Relaxed structures: F-43m CdS(110) on Pnma GeS(001)

3 cells of CdS(110) on 2 of GeS(001), with [1-1-2] along [010]; the film is strained by +3.6% and +0.3% in the plane and −2.0% along its normal. The learned potential PET-MAD placed the film on the substrate, for up to three pairs of terminations. DFT then relaxed up to 6 Å on each side of the interface, with the rest of the substrate held and the rest of the film rigid, and the same atoms of each slab alone.

The interface (33 Cd, 40 Ge and 73 S atoms), relaxed in r2SCAN+rVV10:
146
Lattice="7.2042 0 0 0 10.5188 0 0 0 60.48" pbc="T T F"
Ge 2.708 0.469 7.862
Ge 6.31 0.469 7.862
S 0.908 1.477 9.132
S 4.51 1.477 9.132
S 2.705 8.924 9.146
S 6.307 8.924 9.146
Ge 0.899 3.919 9.621
Ge 4.501 3.919 9.621
Ge 0.903 9.251 10.741
Ge 4.505 9.251 10.741
S 2.7 3.632 11.199
S 6.302 3.632 11.199
S 0.902 6.888 11.324
S 4.505 6.888 11.324
Ge 2.708 1.262 11.928
Ge 6.31 1.262 11.928
Ge 2.705 6.58 12.916
Ge 6.307 6.58 12.916
S 0.909 1.608 13.515
S 4.511 1.608 13.515
S 2.702 8.924 13.623
S 6.304 8.924 13.623
Ge 0.9 3.96 14.172
Ge 4.503 3.96 14.172
Ge 0.9 9.219 15.219
Ge 4.503 9.219 15.219
S 2.702 3.664 15.767
S 6.304 3.664 15.767
S 0.9 6.854 15.828
S 4.503 6.854 15.828
Ge 2.702 1.299 16.377
Ge 6.304 1.299 16.377
Ge 2.702 6.559 17.423
Ge 6.304 6.559 17.423
S 0.9 1.595 17.972
S 4.503 1.595 17.972
S 2.702 8.924 18.033
S 6.304 8.924 18.033
Ge 0.9 3.96 18.582
Ge 4.503 3.96 18.582
Ge 0.9 9.219 19.628
Ge 4.503 9.219 19.628
S 2.702 3.664 20.177
S 6.304 3.664 20.177
S 0.9 6.854 20.238
S 4.503 6.854 20.238
Ge 2.702 1.299 20.786
Ge 6.304 1.299 20.786
Ge 2.702 6.559 21.833
Ge 6.304 6.559 21.833
S 0.9 1.595 22.381
S 4.503 1.595 22.381
S 2.702 8.924 22.442
S 6.304 8.924 22.442
Ge 0.9 3.96 22.991
Ge 4.503 3.96 22.991
Ge 0.9 9.219 24.037
Ge 4.503 9.219 24.037
S 2.697 3.646 24.583
S 6.298 3.66 24.601
S 0.905 6.876 24.619
S 4.512 6.864 24.691
Ge 2.683 1.292 25.285
Ge 6.291 1.316 25.299
Ge 2.683 6.513 26.228
Ge 6.324 6.527 26.248
S 0.893 1.612 26.902
S 4.47 1.567 26.911
S 2.695 8.909 26.945
S 6.376 8.933 26.933
Ge 4.391 3.909 27.465
Ge 0.907 3.978 27.458
Ge 4.545 9.075 28.522
S 4.47 6.679 28.603
Ge 0.927 9.162 28.556
S 6.258 3.619 29.014
S 0.892 6.664 29.093
S 2.621 3.602 29.175
Ge 6.106 5.765 29.906
Ge 2.663 5.658 30.444
S 3.767 1.41 32.015
S 6.148 8.494 32.127
S 1.106 4.785 32.326
Cd 5.947 6 32.487
Cd 1.588 2.359 32.573
Cd 3.989 9.55 32.614
Cd 4.868 2.261 34.123
Cd 2.416 5.789 34.242
S 2.462 8.354 34.225
Cd 0.081 9.285 34.199
S 0.045 1.335 34.262
S 4.774 4.827 34.328
S 3.659 1.343 36.233
Cd 1.273 2.271 36.3
S 1.215 4.838 36.293
Cd 6.061 5.801 36.306
S 6.046 8.358 36.26
Cd 3.661 9.291 36.294
S 0.024 1.324 38.301
Cd 4.853 2.261 38.304
S 4.827 4.83 38.301
Cd 2.452 5.767 38.304
S 2.426 8.336 38.301
Cd 0.05 9.273 38.304
S 3.626 1.324 40.332
Cd 1.251 2.261 40.335
S 1.225 4.83 40.332
Cd 6.054 5.767 40.335
S 6.028 8.336 40.332
Cd 3.652 9.273 40.335
S 0.024 1.324 42.364
Cd 4.853 2.261 42.366
S 4.827 4.83 42.364
Cd 2.452 5.767 42.366
S 2.426 8.336 42.364
Cd 0.05 9.273 42.366
S 3.626 1.324 44.395
Cd 1.251 2.261 44.397
S 1.225 4.83 44.395
Cd 6.054 5.767 44.397
S 6.028 8.336 44.395
Cd 3.652 9.273 44.397
S 0.024 1.324 46.426
Cd 4.853 2.261 46.428
S 4.827 4.83 46.426
Cd 2.452 5.767 46.428
S 2.426 8.336 46.426
Cd 0.05 9.273 46.428
Cd 1.281 2.291 48.399
Cd 6.084 5.797 48.399
Cd 3.682 9.303 48.399
S 3.656 1.348 48.481
S 1.255 4.854 48.481
S 6.057 8.36 48.481
S 0.045 1.347 50.441
S 4.848 4.854 50.441
S 2.447 8.36 50.441
Cd 4.884 2.289 50.579
Cd 2.482 5.795 50.579
Cd 0.081 9.301 50.579
Cd 1.591 2.555 52
Cd 6.394 6.062 52
Cd 3.993 9.568 52
S 3.702 1.419 52.617
S 1.301 4.926 52.617
S 6.103 8.432 52.617

The strained slab of F-43m CdS(110) alone (33 Cd and 33 S atoms), relaxed in r2SCAN+rVV10:
66
Lattice="7.2042 0 0 0 10.5188 0 0 0 33.6" pbc="T T F"
S 3.675 1.378 6.547
S 1.273 4.882 6.547
S 6.078 8.39 6.548
Cd 1.562 2.51 7.159
Cd 6.367 6.018 7.16
Cd 3.965 9.523 7.16
Cd 4.855 2.254 8.585
Cd 2.454 5.758 8.584
Cd 0.053 9.266 8.586
S 0.018 1.311 8.723
S 4.822 4.819 8.722
S 2.419 8.323 8.721
S 3.629 1.318 10.682
S 1.227 4.825 10.683
S 6.03 8.331 10.684
Cd 1.252 2.258 10.764
Cd 6.054 5.764 10.764
Cd 3.652 9.27 10.763
S 7.196 1.296 12.737
Cd 4.821 2.233 12.739
S 4.795 4.802 12.737
Cd 2.419 5.739 12.739
S 2.393 8.309 12.737
Cd 0.018 9.246 12.739
S 3.594 1.296 14.768
Cd 1.219 2.233 14.77
S 1.193 4.802 14.768
Cd 6.021 5.739 14.77
S 5.996 8.309 14.768
Cd 3.62 9.246 14.77
S 7.196 1.296 16.799
Cd 4.821 2.233 16.802
S 4.795 4.802 16.799
Cd 2.419 5.739 16.802
S 2.393 8.309 16.799
Cd 0.018 9.246 16.802
S 3.594 1.296 18.831
Cd 1.219 2.233 18.833
S 1.193 4.802 18.831
Cd 6.021 5.739 18.833
S 5.996 8.309 18.831
Cd 3.62 9.246 18.833
S 7.196 1.296 20.862
Cd 4.821 2.233 20.864
S 4.795 4.802 20.862
Cd 2.419 5.739 20.864
S 2.393 8.309 20.862
Cd 0.018 9.246 20.864
Cd 1.249 2.263 22.834
Cd 6.051 5.769 22.834
Cd 3.65 9.275 22.834
S 3.624 1.32 22.917
S 1.222 4.826 22.917
S 6.025 8.332 22.917
S 0.013 1.319 24.876
S 4.816 4.826 24.876
S 2.415 8.332 24.876
Cd 4.852 2.261 25.015
Cd 2.45 5.767 25.015
Cd 0.049 9.274 25.015
Cd 1.559 2.527 26.436
Cd 6.362 6.034 26.436
Cd 3.96 9.54 26.436
S 3.67 1.392 27.053
S 1.268 4.898 27.053
S 6.071 8.404 27.053
